Relaxed structures from a DFT study of a proton bound to O at the 180° domain wall on (010) in polar orthorhombic (Pca21) ZrO2

They can include metastable forms and reference structures, such as a clean host or a free molecule. Learned potentials proposed many of the starting structures, and made any amorphous part.

The defect with the wall at one place (HO176Zr88, charge +1), relaxed in r2SCAN+rVV10:
265
Lattice="5.0826 5.2714 0 -5.0826 5.2714 0 0.0003 -0.0006 55.8337" pbc="T T T"
O -1.301 1.572 0.069
O -3.841 6.36 0.065
O 1.241 6.36 0.064
O -1.302 6.844 0.069
Zr 0.008 2.664 1.253
Zr -2.541 5.26 1.252
Zr 2.541 5.26 1.252
Zr 0.008 7.935 1.253
O 1.251 1.634 2.535
O -1.277 3.676 2.534
O -3.818 4.235 2.534
O 1.265 4.235 2.534
O -1.292 6.277 2.539
O 3.791 6.277 2.539
O 1.251 6.905 2.535
O -1.277 8.947 2.534
Zr 2.521 2.647 3.801
Zr -0.028 5.252 3.8
Zr 5.055 5.252 3.8
Zr 2.521 7.918 3.801
O -1.264 1.553 5.005
O -3.804 6.337 5.001
O 1.279 6.337 5.001
O -1.264 6.824 5.005
O 1.376 3.739 5.155
O -1.166 4.15 5.151
O 3.916 4.15 5.151
O 1.376 9.01 5.155
Zr 0.074 2.514 6.277
Zr -2.471 5.37 6.277
Zr 2.612 5.37 6.277
Zr 0.074 7.786 6.277
O -0.732 6.004 7.322
O 4.35 6.004 7.321
O -3.275 7.145 7.323
O 1.808 7.145 7.323
O -0.767 3.377 7.918
O -3.308 4.499 7.918
O 1.775 4.499 7.918
O -0.767 8.649 7.918
Zr -2.52 2.766 8.957
Zr 2.563 2.766 8.957
Zr 0.021 5.11 8.955
Zr 0.021 10.381 8.955
O -1.238 1.415 9.983
O -3.779 6.458 9.982
O 1.304 6.458 9.982
O -1.238 6.686 9.983
O 1.317 3.826 10.339
O -1.224 4.046 10.339
O 3.859 4.046 10.339
O 1.317 9.098 10.339
Zr 0.035 2.461 11.324
Zr -2.507 5.409 11.325
Zr 2.575 5.409 11.325
Zr 0.035 7.733 11.324
O -0.68 5.957 12.346
O 4.403 5.957 12.345
O -3.222 7.181 12.346
O 1.861 7.181 12.346
O -0.67 3.315 13.045
O -3.211 4.55 13.045
O 1.872 4.55 13.046
O -0.67 8.587 13.045
Zr -2.503 2.775 14.021
Zr 2.58 2.775 14.022
Zr 0.038 5.089 14.02
Zr 0.038 10.36 14.02
O -1.233 1.391 15.037
O -3.774 6.471 15.037
O 1.308 6.471 15.036
O -1.233 6.662 15.037
O 1.326 3.83 15.418
O -1.215 4.03 15.418
O 3.868 4.03 15.418
O 1.326 9.102 15.418
Zr 0.039 2.452 16.377
Zr -2.502 5.407 16.378
Zr 2.58 5.407 16.378
Zr 0.04 7.724 16.377
O -0.676 5.957 17.412
O 4.406 5.957 17.412
O -3.22 7.17 17.414
O 1.865 7.172 17.41
O -0.649 3.308 18.108
O -3.189 4.546 18.109
O 1.892 4.546 18.108
O -0.649 8.581 18.108
Zr -2.477 2.766 19.074
Zr 2.606 2.768 19.073
Zr 0.063 5.087 19.073
Zr 0.066 10.359 19.072
O -1.213 1.397 20.12
O -3.754 6.453 20.127
O 1.328 6.452 20.113
O -1.216 6.671 20.118
O 1.356 3.8 20.475
O -1.187 4.046 20.471
O 3.897 4.05 20.47
O 1.356 9.077 20.473
Zr 0.053 2.455 21.443
Zr -2.486 5.386 21.445
Zr 2.594 5.388 21.444
Zr 0.052 7.734 21.442
O -0.761 6.023 22.544
O 1.778 7.102 22.538
O 4.309 6.026 22.565
O -3.325 7.083 22.582
O -0.675 3.362 23.117
O -3.204 4.496 23.132
O 1.867 4.489 23.125
O -0.673 8.636 23.123
Zr -2.397 2.701 24.108
Zr -4.932 5.136 24.13
Zr 0.127 5.113 24.108
Zr -2.399 7.994 24.123
O -1.146 1.486 25.318
O 1.39 6.354 25.285
O -1.147 6.738 25.294
O 3.92 4.162 25.445
O -3.704 6.339 25.409
O 1.381 8.93 25.425
O 1.372 3.661 25.454
O -1.151 4.142 25.458
Zr 0.058 2.553 26.64
Zr -2.44 5.236 26.603
Zr 2.589 5.285 26.563
Zr 0.075 7.826 26.564
O -1.159 3.614 27.94
O -3.688 4.211 27.891
O 1.409 4.215 27.914
O -1.265 6.316 27.922
O 3.811 6.284 27.908
O 1.289 6.811 27.896
O -1.101 8.915 27.922
O 1.222 1.55 28.115
Zr 0.031 10.442 29.048
Zr 0.056 5.205 29.118
Zr -2.46 7.98 29.13
Zr 2.548 7.894 29.18
O 1.216 3.62 30.383
O -1.302 4.23 30.375
O 3.748 4.253 30.364
O 1.208 8.943 30.368
O 0.996 6.332 30.535
O -1.616 6.833 30.602
O 3.52 6.88 30.627
O 0.826 0.938 30.827
H -4.705 5.61 31.523
Zr -0.16 2.804 31.725
Zr -2.546 5.148 31.72
Zr 2.392 5.196 31.689
Zr -0.163 8.014 31.686
O 3.203 3.432 32.712
O -1.882 3.455 32.743
O 0.644 4.568 32.704
O 0.627 9.849 32.667
O 0.7 1.929 33.348
O -1.793 6.091 33.31
O 3.266 6.076 33.302
O 0.743 7.186 33.288
Zr -0.065 0.187 34.403
Zr -0.053 5.458 34.403
Zr -2.608 7.81 34.388
Zr 2.48 7.781 34.409
O 1.185 3.883 35.374
O -1.355 4.106 35.371
O 3.722 4.111 35.377
O 1.18 9.149 35.352
O -1.334 1.453 35.735
O -3.875 6.521 35.738
O 1.209 6.527 35.728
O -1.333 6.736 35.723
Zr -0.067 2.83 36.767
Zr 2.472 5.146 36.773
Zr -2.608 5.151 36.762
Zr -0.072 8.105 36.764
O -1.904 3.365 37.73
O 3.181 3.368 37.736
O -4.442 4.609 37.729
O 0.639 4.608 37.735
O 0.661 1.964 38.439
O -1.877 6.013 38.433
O 3.205 6.011 38.439
O 0.663 7.233 38.432
Zr -0.046 0.193 39.463
Zr -0.048 5.466 39.464
Zr -2.589 7.779 39.465
Zr 2.495 7.78 39.462
O 1.209 3.889 40.423
O -1.333 4.083 40.422
O 3.751 4.082 40.423
O 1.208 9.16 40.422
O -1.317 1.443 40.809
O -3.858 6.527 40.809
O 1.224 6.529 40.808
O -1.318 6.714 40.809
Zr -0.047 2.829 41.818
Zr -2.589 5.138 41.818
Zr 2.494 5.139 41.817
Zr -0.047 8.101 41.818
O -1.891 3.359 42.79
O 3.192 3.36 42.79
O -4.431 4.607 42.79
O 0.651 4.607 42.79
O 0.663 1.964 43.503
O -1.878 6.001 43.503
O 3.205 6 43.504
O 0.663 7.236 43.503
Zr -0.038 0.189 44.517
Zr -0.038 5.461 44.517
Zr -2.579 7.773 44.516
Zr 2.504 7.773 44.516
O 1.222 3.885 45.484
O -1.319 4.076 45.484
O 3.763 4.076 45.484
O 1.222 9.156 45.484
O -1.31 1.438 45.871
O -3.851 6.521 45.87
O 1.232 6.521 45.87
O -1.31 6.71 45.87
Zr -0.036 2.823 46.871
Zr -2.577 5.135 46.87
Zr 2.505 5.135 46.87
Zr -0.036 8.094 46.871
O -1.87 3.361 47.857
O 3.212 3.361 47.857
O -4.411 4.595 47.858
O 0.672 4.595 47.858
O 0.672 1.956 48.56
O -1.869 5.997 48.559
O 3.214 5.997 48.559
O 0.672 7.228 48.559
Zr -0.04 0.179 49.567
Zr -0.039 5.45 49.567
Zr -2.58 7.772 49.566
Zr 2.503 7.772 49.566
O 1.224 3.866 50.564
O -1.317 4.082 50.564
O 3.765 4.082 50.564
O 1.224 9.138 50.564
O -1.313 1.453 50.922
O -3.854 6.496 50.921
O 1.229 6.496 50.921
O -1.313 6.724 50.922
Zr -0.026 2.801 51.935
Zr -2.568 5.144 51.933
Zr 2.514 5.144 51.933
Zr -0.026 8.073 51.935
O -1.777 3.414 52.987
O -4.317 4.53 52.986
O 0.765 4.53 52.987
O -1.777 8.686 52.987
O 0.717 1.907 53.581
O -1.823 6.036 53.58
O 3.259 6.036 53.58
O 0.717 7.179 53.581
Zr -0.088 0.126 54.613
Zr -0.088 5.397 54.613
Zr -2.625 7.811 54.613
Zr 2.457 7.811 54.613
O 1.163 3.763 55.754
O -1.379 4.169 55.75
O 3.704 4.169 55.75
O 1.163 9.035 55.754

The defect with the wall at one place (HO176Zr88, charge +1), relaxed in r2SCAN+rVV10:
265
Lattice="5.0826 5.2714 0 -5.0826 5.2714 0 0.0003 -0.0006 55.8337" pbc="T T T"
O -1.32 1.551 0.07
O -3.863 6.334 0.074
O 1.22 6.334 0.074
O -1.32 6.822 0.07
Zr -0.022 2.644 1.275
Zr -2.556 5.251 1.275
Zr 2.527 5.251 1.276
Zr -0.022 7.915 1.274
O 1.252 1.632 2.538
O -1.305 3.673 2.543
O -3.847 4.233 2.542
O 1.235 4.233 2.542
O -1.287 6.275 2.534
O 3.795 6.275 2.534
O 1.253 6.903 2.538
O -1.305 8.945 2.542
Zr 2.492 2.663 3.823
Zr -0.042 5.257 3.824
Zr 5.041 5.257 3.824
Zr 2.491 7.934 3.823
O -1.282 1.57 5.006
O -3.824 6.359 5.011
O 1.258 6.359 5.01
O -1.282 6.841 5.006
O 1.336 3.763 5.155
O -1.204 4.167 5.159
O 3.878 4.167 5.159
O 1.336 9.034 5.155
Zr 0.042 2.538 6.296
Zr -2.495 5.397 6.296
Zr 2.587 5.397 6.296
Zr 0.042 7.81 6.296
O 1.783 1.907 7.327
O -0.759 6.035 7.329
O 4.324 6.035 7.329
O 1.783 7.178 7.327
O -0.805 3.413 7.923
O -3.347 4.529 7.923
O 1.735 4.53 7.923
O -0.806 8.685 7.923
Zr -2.556 2.801 8.974
Zr 2.526 2.8 8.974
Zr -0.014 5.143 8.976
Zr -0.014 10.415 8.976
O -1.269 1.452 9.987
O -3.811 6.495 9.988
O 1.271 6.495 9.988
O -1.27 6.723 9.987
O 1.276 3.866 10.345
O -1.266 4.081 10.345
O 3.817 4.081 10.345
O 1.276 9.137 10.345
Zr -0.002 2.5 11.343
Zr -2.543 5.45 11.342
Zr 2.54 5.45 11.342
Zr -0.002 7.771 11.343
O 1.828 1.955 12.349
O -0.714 5.996 12.35
O 4.369 5.996 12.349
O 1.828 7.227 12.349
O -0.712 3.36 13.052
O -3.254 4.594 13.051
O 1.829 4.594 13.052
O -0.712 8.631 13.052
Zr -2.547 2.822 14.038
Zr 2.536 2.822 14.038
Zr -0.005 5.134 14.04
Zr -0.005 10.405 14.039
O -1.272 1.438 15.039
O -3.814 6.52 15.039
O 1.268 6.52 15.039
O -1.272 6.709 15.038
O 1.279 3.884 15.425
O -1.263 4.075 15.424
O 3.819 4.075 15.424
O 1.279 9.155 15.424
Zr -0.003 2.501 16.393
Zr -2.544 5.46 16.392
Zr 2.538 5.46 16.392
Zr -0.003 7.772 16.393
O 1.837 1.963 17.405
O -0.705 5.999 17.405
O 4.378 5.999 17.406
O 1.837 7.235 17.405
O -0.692 3.359 18.119
O -3.234 4.605 18.119
O 1.849 4.606 18.119
O -0.692 8.63 18.119
Zr -2.535 2.829 19.091
Zr 2.548 2.828 19.091
Zr 0.007 5.138 19.092
Zr 0.007 10.409 19.091
O -1.265 1.441 20.1
O -3.807 6.526 20.099
O 1.276 6.528 20.101
O -1.265 6.713 20.1
O 1.292 3.888 20.486
O -1.25 4.081 20.485
O 3.833 4.082 20.487
O 1.292 9.159 20.487
Zr 0.007 2.506 21.444
Zr -2.536 5.463 21.446
Zr 2.548 5.465 21.445
Zr 0.006 7.779 21.447
O -0.705 0.741 22.476
O 1.839 1.962 22.471
O -0.704 6.01 22.47
O 1.838 7.232 22.477
O -0.68 3.367 23.173
O -3.222 4.608 23.179
O 1.861 4.607 23.174
O -0.678 8.635 23.178
Zr -2.51 2.832 24.144
Zr 2.567 2.829 24.142
Zr 0.028 5.145 24.136
Zr 0.026 10.422 24.146
O -1.249 1.463 25.185
O -3.79 6.519 25.171
O 1.291 6.525 25.18
O -1.248 6.723 25.174
O 1.315 3.881 25.534
O -1.222 4.109 25.532
O 3.855 4.106 25.537
O 1.32 9.147 25.555
Zr 0.026 2.537 26.521
Zr -2.518 5.457 26.506
Zr 2.554 5.458 26.505
Zr 0.02 7.78 26.499
O -0.79 0.819 27.599
O 1.8 1.928 27.562
O -0.766 6.074 27.606
O 1.757 7.184 27.62
O -0.702 3.431 28.196
O -3.21 4.574 28.239
O 1.856 4.567 28.204
O -0.701 8.726 28.164
Zr -2.418 2.743 29.221
Zr 2.66 2.805 29.184
Zr 0.109 5.195 29.219
Zr -0.034 10.418 29.189
H -2.955 5.616 29.392
O -3.409 6.21 30.084
O -0.966 1.561 30.306
O -1.02 6.88 30.279
O 1.503 6.332 30.373
O 1.285 3.62 30.526
O 3.803 4.229 30.534
O -1.248 4.253 30.545
O 1.293 8.943 30.541
Zr -0.049 7.892 31.727
Zr -0.122 2.708 31.778
Zr 2.444 5.205 31.791
Zr -2.614 5.168 31.862
O 1.277 1.549 32.794
O -1.48 3.642 32.987
O -3.975 4.208 33.019
O 1.092 4.214 32.994
O -1.31 6.282 32.998
O 3.765 6.315 32.985
O 1.212 6.809 33.011
O -1.422 8.884 32.969
Zr 2.441 2.551 34.269
Zr 4.938 5.234 34.306
Zr -0.091 5.283 34.346
Zr 2.423 7.824 34.344
O 1.126 3.658 35.454
O 3.65 4.141 35.451
O -1.421 4.16 35.464
O -3.963 6.336 35.5
O 1.117 8.927 35.484
O 1.109 6.352 35.622
O 3.646 6.735 35.613
O -1.437 6.756 35.589
Zr -0.185 2.719 36.785
Zr -2.735 5.133 36.779
Zr 2.371 5.111 36.8
Zr -0.187 7.969 36.8
O -1.91 3.361 37.786
O 3.174 3.359 37.792
O 0.632 4.485 37.784
O 0.62 9.764 37.777
O 0.74 1.808 38.326
O -1.81 6.023 38.342
O 3.26 6.02 38.364
O 0.721 7.098 38.369
Zr -0.098 0.111 39.464
Zr -0.096 5.385 39.465
Zr -2.638 7.724 39.466
Zr 2.446 7.732 39.467
O 1.142 3.797 40.434
O -1.399 4.047 40.439
O 3.684 4.043 40.438
O 1.142 9.073 40.436
O -3.913 6.449 40.781
O 1.171 6.448 40.794
O -1.371 6.665 40.788
O 3.714 6.668 40.79
Zr -0.108 2.764 41.836
Zr -2.65 5.084 41.836
Zr 2.435 5.083 41.836
Zr -0.107 8.034 41.835
O -1.934 3.307 42.802
O 3.149 3.305 42.801
O 0.608 4.542 42.801
O 0.606 9.814 42.8
O 0.637 1.894 43.493
O -1.906 5.954 43.496
O 3.176 5.955 43.496
O 0.634 7.168 43.497
Zr -0.082 0.132 44.531
Zr -0.082 5.403 44.531
Zr -2.624 7.72 44.532
Zr 2.458 7.721 44.532
O 1.172 3.826 45.491
O -1.37 4.027 45.491
O 3.713 4.027 45.491
O 1.172 9.099 45.491
O -3.893 6.467 45.871
O 1.19 6.467 45.872
O -1.351 6.659 45.872
O 3.732 6.659 45.871
Zr -0.082 2.772 46.888
Zr -2.623 5.086 46.889
Zr 2.46 5.085 46.889
Zr -0.082 8.043 46.888
O -1.914 3.312 47.864
O 3.169 3.312 47.864
O 0.627 4.547 47.864
O 0.627 9.818 47.864
O 0.638 1.906 48.563
O -1.904 5.954 48.563
O 3.179 5.954 48.563
O 0.638 7.178 48.563
Zr -0.077 0.134 49.584
Zr -0.077 5.405 49.584
Zr -2.619 7.729 49.585
Zr 2.464 7.729 49.585
O 1.181 3.823 50.57
O -1.36 4.043 50.57
O 3.722 4.043 50.57
O 1.181 9.094 50.57
O -1.346 1.411 50.926
O -3.888 6.455 50.927
O 1.195 6.455 50.926
O -1.346 6.683 50.926
Zr -0.064 2.762 51.952
Zr -2.605 5.107 51.954
Zr 2.478 5.107 51.954
Zr -0.065 8.034 51.952
O -1.816 3.374 52.992
O 0.724 4.496 52.992
O -1.817 8.646 52.992
O 0.724 9.767 52.991
O 0.691 1.87 53.586
O -1.851 6.001 53.587
O 3.231 6.001 53.587
O 0.691 7.141 53.586
Zr -0.113 5.366 54.633
Zr 4.969 5.366 54.633
Zr -2.659 7.783 54.632
Zr 2.424 7.783 54.632
O 1.122 3.735 55.754
O -1.418 4.148 55.759
O 3.665 4.147 55.759
O 1.122 9.006 55.754

The defect with the wall at one place (HO176Zr88, charge +1), relaxed in r2SCAN+rVV10:
265
Lattice="5.0826 5.2714 0 -5.0826 5.2714 0 0.0003 -0.0006 55.8337" pbc="T T T"
O -1.327 1.557 0.072
O -3.869 6.342 0.075
O 1.214 6.342 0.075
O -1.327 6.828 0.072
Zr -0.027 2.651 1.269
Zr -2.563 5.254 1.27
Zr 2.52 5.253 1.27
Zr -0.027 7.922 1.269
O 1.236 1.634 2.543
O -1.308 3.677 2.543
O -3.85 4.236 2.543
O 1.233 4.236 2.543
O -1.304 6.279 2.54
O 3.778 6.278 2.54
O 1.236 6.906 2.543
O -1.308 8.948 2.543
Zr 2.488 2.661 3.818
Zr -0.048 5.261 3.818
Zr 5.035 5.261 3.818
Zr 2.488 7.933 3.818
O -1.288 1.571 5.009
O -3.83 6.357 5.012
O 1.253 6.357 5.012
O -1.287 6.842 5.009
O 1.339 3.761 5.158
O -1.202 4.168 5.161
O 3.881 4.168 5.161
O 1.339 9.032 5.158
Zr 0.041 2.537 6.292
Zr -2.497 5.395 6.292
Zr 2.585 5.395 6.292
Zr 0.041 7.809 6.292
O 1.781 1.904 7.329
O -0.761 6.033 7.33
O 4.321 6.033 7.33
O 1.781 7.175 7.329
O -0.802 3.409 7.925
O -3.344 4.528 7.925
O 1.738 4.528 7.925
O -0.802 8.681 7.925
Zr -2.554 2.797 8.971
Zr 2.528 2.797 8.971
Zr -0.012 5.141 8.972
Zr -0.012 10.412 8.972
O -1.269 1.448 9.989
O -3.811 6.492 9.99
O 1.272 6.492 9.99
O -1.269 6.72 9.989
O 1.28 3.862 10.347
O -1.261 4.079 10.347
O 3.822 4.079 10.347
O 1.28 9.133 10.347
Zr 0 2.496 11.339
Zr -2.541 5.446 11.339
Zr 2.542 5.446 11.339
Zr 0 7.768 11.339
O 1.83 1.95 12.352
O -0.711 5.993 12.352
O 4.371 5.993 12.352
O 1.83 7.222 12.352
O -0.706 3.355 13.054
O -3.248 4.59 13.054
O 1.834 4.59 13.054
O -0.706 8.626 13.054
Zr -2.541 2.817 14.036
Zr 2.541 2.817 14.036
Zr 0.001 5.129 14.036
Zr 0 10.401 14.036
O -1.268 1.432 15.041
O -3.81 6.516 15.041
O 1.273 6.516 15.041
O -1.268 6.704 15.041
O 1.286 3.878 15.427
O -1.256 4.07 15.427
O 3.827 4.07 15.427
O 1.286 9.15 15.427
Zr 0.003 2.495 16.39
Zr -2.538 5.455 16.389
Zr 2.544 5.454 16.39
Zr 0.003 7.766 16.39
O -0.697 0.722 17.408
O 1.844 1.957 17.408
O -0.698 5.994 17.407
O 1.845 7.229 17.407
O -0.682 3.352 18.122
O -3.224 4.6 18.122
O 1.859 4.601 18.123
O -0.682 8.621 18.123
Zr -2.528 2.825 19.088
Zr 2.556 2.821 19.09
Zr 0.013 5.131 19.089
Zr 0.016 10.402 19.089
O -1.258 1.433 20.1
O -3.799 6.519 20.1
O 1.283 6.526 20.099
O -1.258 6.703 20.101
O 1.301 3.886 20.489
O -1.241 4.073 20.488
O 3.843 4.073 20.49
O 1.302 9.155 20.495
Zr 0.017 2.499 21.441
Zr -2.526 5.456 21.45
Zr 2.56 5.465 21.432
Zr 0.014 7.769 21.444
O -0.687 0.729 22.472
O 1.868 1.966 22.454
O -0.678 5.994 22.463
O 1.857 7.23 22.474
O -0.663 3.349 23.177
O -3.205 4.605 23.202
O 1.883 4.609 23.179
O -0.662 8.626 23.185
Zr 2.563 2.843 24.134
Zr 0.051 5.13 24.132
Zr 0.015 10.404 24.147
Zr -2.51 2.819 24.153
O -3.789 6.546 25.12
O -1.243 6.708 25.139
O -1.243 1.44 25.186
O 1.296 6.531 25.176
O -1.214 4.079 25.525
O 3.851 4.077 25.55
O -3.763 3.905 25.591
O 1.315 3.883 25.552
Zr -2.485 5.495 26.376
Zr 0.03 2.501 26.535
Zr 2.565 5.456 26.522
Zr 0.016 7.768 26.529
O -0.7 5.989 27.529
O -3.209 7.19 27.522
O 4.378 5.999 27.569
O 1.835 7.259 27.561
O -0.683 3.331 28.24
O 1.872 4.587 28.239
O -0.67 8.637 28.24
O -3.147 4.651 28.267
H -2.828 5.365 28.846
Zr 2.549 2.799 29.239
Zr 0.026 5.109 29.231
Zr -2.503 2.712 29.288
Zr -0.1 10.385 29.293
O -3.771 6.415 30.196
O -1.248 6.694 30.222
O -1.244 1.409 30.281
O 1.303 6.437 30.269
O 1.254 9.07 30.548
O 1.26 3.798 30.585
O -1.282 4.067 30.575
O 3.781 4.054 30.618
Zr -0.021 7.745 31.635
Zr -0.003 2.491 31.668
Zr -2.553 5.377 31.659
Zr 2.504 5.381 31.684
O 1.725 1.846 32.657
O -0.821 6.009 32.667
O 4.257 6.015 32.684
O 1.709 7.117 32.685
O -0.83 3.378 33.242
O -3.369 4.478 33.24
O -0.825 8.64 33.244
O 1.701 4.469 33.255
Zr -2.541 2.711 34.338
Zr 2.547 2.711 34.335
Zr -0.004 5.146 34.34
Zr 0 10.404 34.33
O -1.207 1.51 35.429
O -3.744 6.34 35.414
O 1.335 6.341 35.427
O -1.205 6.781 35.425
O 1.187 3.672 35.58
O -1.356 4.18 35.576
O 3.725 4.176 35.576
O 1.188 8.944 35.578
Zr -0.113 2.61 36.82
Zr 2.432 5.247 36.822
Zr -2.654 5.25 36.819
Zr -0.111 7.88 36.824
O 1.196 1.575 38.049
O -1.435 3.613 38.03
O -3.977 4.247 38.03
O 1.108 4.247 38.034
O -1.434 8.884 38.03
O -1.347 6.284 38.053
O 3.734 6.284 38.057
O 1.194 6.848 38.056
Zr 2.458 2.583 39.37
Zr -0.079 5.284 39.37
Zr 5.003 5.282 39.37
Zr 2.461 7.854 39.371
O 1.148 3.695 40.519
O -1.394 4.174 40.516
O 3.688 4.173 40.516
O 1.148 8.967 40.517
O -1.425 1.497 40.666
O -3.966 6.372 40.661
O 1.116 6.372 40.665
O -1.425 6.769 40.663
Zr -0.157 2.731 41.84
Zr -2.697 5.142 41.839
Zr 2.386 5.141 41.84
Zr -0.156 8.001 41.839
O -1.893 3.368 42.843
O 3.19 3.368 42.843
O 0.649 4.507 42.843
O 0.648 9.779 42.841
O 0.728 1.848 43.426
O -1.814 6.027 43.426
O 3.268 6.027 43.427
O 0.727 7.12 43.427
Zr -0.079 0.131 44.515
Zr -0.079 5.403 44.516
Zr -2.621 7.746 44.516
Zr 2.462 7.746 44.517
O 1.166 3.819 45.501
O -1.376 4.059 45.501
O 3.707 4.059 45.501
O 1.166 9.091 45.501
O -1.358 1.413 45.854
O -3.899 6.465 45.853
O 1.183 6.465 45.854
O -1.358 6.685 45.853
Zr -0.088 2.778 46.885
Zr -2.629 5.102 46.886
Zr 2.453 5.102 46.886
Zr -0.088 8.049 46.885
O -1.907 3.329 47.871
O 3.176 3.329 47.871
O 0.634 4.552 47.871
O 0.634 9.823 47.871
O 0.648 1.911 48.555
O -1.894 5.971 48.556
O 3.189 5.971 48.556
O 0.648 7.183 48.556
Zr -0.078 0.143 49.579
Zr -0.078 5.414 49.579
Zr -2.619 7.741 49.58
Zr 2.463 7.741 49.58
O 1.181 3.831 50.573
O -1.36 4.054 50.573
O 3.723 4.054 50.573
O 1.181 9.102 50.573
O -1.349 1.423 50.925
O -3.891 6.462 50.926
O 1.192 6.462 50.926
O -1.349 6.695 50.925
Zr -0.066 2.771 51.949
Zr -0.066 8.042 51.949
Zr -2.606 5.117 51.95
Zr 2.476 5.117 51.95
O -1.814 3.386 52.995
O 0.727 4.502 52.995
O -1.814 8.657 52.995
O 0.727 9.773 52.995
O 0.689 1.877 53.586
O -1.853 6.011 53.587
O 3.23 6.011 53.587
O 0.689 7.149 53.586
Zr 2.422 2.519 54.628
Zr -0.116 5.374 54.629
Zr 4.966 5.374 54.629
Zr 2.422 7.79 54.628
O 1.124 3.743 55.757
O -1.417 4.153 55.76
O 3.666 4.153 55.76
O 1.124 9.014 55.757
